Relaxed structures: Fm-3m ErAs(100) on Pnma Sb2Se3(101)

4 cells of ErAs(100) on 1 of Sb2Se3(101), with [011] along [010]; the film is strained by +2.9% and −1.6% in the plane and +0.1% along its normal. The learned potential PET-MAD placed the film on the substrate, for up to three pairs of terminations. DFT then relaxed up to 6 Å on each side of the interface, with the rest of the substrate held and the rest of the film rigid, and the same atoms of each slab alone.

The interface (20 As, 20 Er, 24 Sb and 36 Se atoms), relaxed in r2SCAN+rVV10:
100
Lattice="3.9915 0 0 0 16.7098 0 0 0 53.76" pbc="T T F"
Se 2.996 14.915 7.293
Se 0.998 11.791 8.551
Se 0.988 8.284 8.99
Sb 1.002 14.415 8.951
Sb 2.983 6.592 9.45
Se 0.995 4.117 10.414
Sb 2.994 11.035 10.378
Sb 2.987 1.997 11.029
Se 2.996 13.41 11.388
Se 0.995 0.184 11.753
Se 2.987 6.963 12.047
Se 1.001 10.396 12.562
Sb 0.987 5.099 12.793
Se 2.994 2.97 13.424
Sb 0.998 12.845 13.44
Sb 0.998 0.626 14.404
Se 2.994 15.548 14.567
Sb 2.994 9.497 14.905
Se 2.994 12.143 15.282
Se 2.994 6.311 15.476
Se 0.998 9.389 16.697
Se 0.998 3.556 16.891
Sb 0.998 6.202 17.268
Se 0.998 0.151 17.606
Sb 2.994 15.073 17.769
Sb 2.994 2.855 18.734
Se 0.998 12.729 18.749
Sb 2.994 10.597 19.365
Se 2.994 5.293 19.641
Se 0.998 8.777 20.122
Se 2.994 15.53 20.402
Se 0.998 2.304 20.883
Sb 0.998 13.71 21.159
Sb 0.998 4.742 21.791
Se 2.994 11.578 21.775
Sb 0.998 9.234 22.755
Se 2.994 7.446 22.918
Sb 2.994 1.395 23.256
Se 2.994 4.041 23.633
Se 2.994 14.918 23.827
Se 0.998 1.286 25.048
Se 0.998 12.164 25.242
Sb 0.998 14.809 25.62
Se 0.998 8.759 25.957
Sb 2.994 6.971 26.12
Sb 2.994 11.462 27.085
Se 0.815 4.545 27.237
Sb 2.741 2.3 28.054
Se 3.009 13.827 28.172
Se 0.75 0.564 28.814
Se 2.826 7.364 28.775
Se 1.105 10.793 29.113
Sb 0.808 5.529 29.614
Sb 1.178 13.132 30.298
Se 2.767 3.487 30.41
Sb 3.091 9.433 30.943
Sb 0.594 1.185 31.668
Se 2.605 16.082 31.873
Se 2.998 12.053 31.983
Se 1.27 7.928 32.062
As 0.38 1.725 34.555
As 0.316 5.858 34.719
Er 2.339 3.861 34.832
Er 2.309 7.995 34.786
As 0.317 10.082 34.792
Er 2.346 12.139 34.833
As 0.398 14.22 34.75
Er 2.396 16.237 34.753
Er 0.36 1.672 37.614
As 2.346 3.76 37.599
Er 0.344 5.896 37.602
As 2.332 7.958 37.628
Er 0.342 10.063 37.618
Er 0.357 14.226 37.602
As 2.359 16.339 37.61
As 2.347 12.152 37.658
As 0.35 1.698 40.472
Er 2.346 3.787 40.472
As 0.35 5.875 40.472
Er 2.346 7.964 40.472
As 0.35 10.053 40.472
Er 2.346 12.142 40.472
As 0.35 14.23 40.472
Er 2.346 16.319 40.472
Er 0.349 1.7 43.392
As 2.343 3.789 43.359
Er 0.349 5.877 43.392
As 2.343 7.966 43.359
Er 0.349 10.055 43.392
As 2.343 12.144 43.359
Er 0.349 14.232 43.392
As 2.343 16.321 43.359
Er 2.343 3.791 46.187
Er 2.343 7.968 46.187
Er 2.343 12.146 46.187
Er 2.343 16.323 46.187
As 0.349 1.701 46.333
As 0.349 5.878 46.333
As 0.349 10.056 46.333
As 0.349 14.233 46.333

The strained slab of Fm-3m ErAs(100) alone (20 As and 20 Er atoms), relaxed in r2SCAN+rVV10:
40
Lattice="3.9915 0 0 0 16.7098 0 0 0 25.6" pbc="T T F"
As 0.341 1.704 7.022
As 0.341 5.881 7.022
As 0.341 10.058 7.022
As 0.341 14.236 7.022
Er 2.336 3.792 7.186
Er 2.336 7.97 7.186
Er 2.336 12.147 7.186
Er 2.337 16.325 7.186
Er 0.341 1.703 9.926
Er 0.341 5.881 9.926
Er 0.341 10.058 9.926
Er 0.341 14.236 9.926
As 2.337 3.792 9.959
As 2.337 7.97 9.959
As 2.337 12.147 9.959
As 2.337 16.325 9.959
As 0.341 1.703 12.8
Er 2.337 3.792 12.8
As 0.341 5.881 12.8
Er 2.337 7.97 12.8
As 0.341 10.058 12.8
Er 2.337 12.147 12.8
As 0.341 14.236 12.8
Er 2.337 16.324 12.8
Er 0.34 1.705 15.72
As 2.334 3.794 15.687
Er 0.34 5.883 15.72
As 2.334 7.972 15.687
Er 0.34 10.06 15.72
As 2.334 12.149 15.687
Er 0.34 14.237 15.72
As 2.334 16.326 15.687
Er 2.334 3.796 18.515
Er 2.334 7.973 18.515
Er 2.334 12.151 18.515
Er 2.334 16.328 18.515
As 0.34 1.706 18.661
As 0.34 5.884 18.661
As 0.34 10.061 18.661
As 0.34 14.239 18.661
